Relaxed structures: I41/amd Sn(110) on P63/mmc Co(0001)

2 cells of Sn(110) on 5 of Co(0001), with [1-1-1] along [1-100]; the film is strained by +3.8% and −3.5% in the plane and +0.3% along its normal. The learned potential PET-MAD placed the film on the substrate, for up to three pairs of terminations. DFT then relaxed up to 6 Å on each side of the interface, with the rest of the substrate held and the rest of the film rigid, and the same atoms of each slab alone.

The interface (Co30Sn12), relaxed in r2SCAN+rVV10:
42
Lattice="0 4.2717 0 -6.1656 -2.1358 0 0 0 35.84" pbc="T T F"
Co -3.699 -0.712 6.7
Co -4.933 1.424 6.7
Co -2.466 1.424 6.7
Co 0 1.424 6.7
Co -1.233 3.56 6.7
Co -4.933 -1.424 8.701
Co -3.699 0.712 8.701
Co -1.233 0.712 8.701
Co -2.466 2.848 8.701
Co 0 2.848 8.701
Co -3.699 -0.712 10.702
Co -4.933 1.424 10.702
Co -2.466 1.424 10.702
Co 0 1.424 10.702
Co -1.233 3.56 10.702
Co -4.93 -1.422 12.672
Co -6.16 0.712 12.661
Co -3.699 0.712 12.665
Co -1.231 0.716 12.663
Co -2.466 2.854 12.664
Co -3.705 -0.712 14.743
Co -4.936 1.428 14.737
Co -2.477 1.419 14.703
Co -0.001 1.417 14.732
Co -1.222 3.55 14.706
Co -1.268 0.719 16.634
Co -2.428 2.841 16.641
Co -4.94 -1.412 16.709
Co -3.697 0.75 16.68
Co -0.002 2.837 16.671
Sn -3.474 -0.822 18.887
Sn -0.18 0.116 18.885
Sn -3.55 1.296 20.937
Sn -0.584 2.252 20.895
Sn -4.973 -1.244 22.959
Sn -1.837 -0.203 22.987
Sn -5.006 0.873 25.054
Sn -1.923 1.941 25.054
Sn -3.478 -0.739 27.13
Sn -0.395 0.329 27.13
Sn -3.468 1.395 29.186
Sn -0.385 2.464 29.186

The strained slab of I41/amd Sn(110) alone (Sn12), relaxed in r2SCAN+rVV10:
12
Lattice="0 4.2717 0 -6.1656 -2.1358 0 0 0 24" pbc="T T F"
Sn -4.196 -0.462 6.794
Sn -1.117 0.605 6.797
Sn -3.255 1.771 8.755
Sn -0.169 2.836 8.752
Sn -5.529 -1.272 10.918
Sn -2.441 -0.203 10.917
Sn -5.062 0.888 13.014
Sn -1.979 1.956 13.014
Sn -3.534 -0.725 15.09
Sn -0.451 0.344 15.09
Sn -3.525 1.41 17.146
Sn -0.442 2.478 17.146
